Relaxed surfaces of OHfSe (P4/nmm)

Miller indices refer to the conventional cell with roughly a = 3.7 Å, c = 7.2 Å. A slab's termination, or an adsorbate's site, needn't be the most stable one. Unless it was free, the lattice is the bulk crystal's, which may come from another functional.

A (001) slab (4 Hf, 4 O and 4 Se atoms), relaxed in r2SCAN+rVV10:
12
Lattice="3.6267 0 0 0 3.6267 0 0 0 26.5658" pbc="T T F"
Se 0 1.813 7.357
Hf 1.813 0 8.742
O 0 0 9.95
O 1.813 1.813 9.95
Hf 0 1.813 11.171
Se 1.813 0 12.4
Se 0 1.813 14.166
Hf 1.813 0 15.395
O 0 0 16.616
O 1.813 1.813 16.616
Hf 0 1.813 17.824
Se 1.813 0 19.209
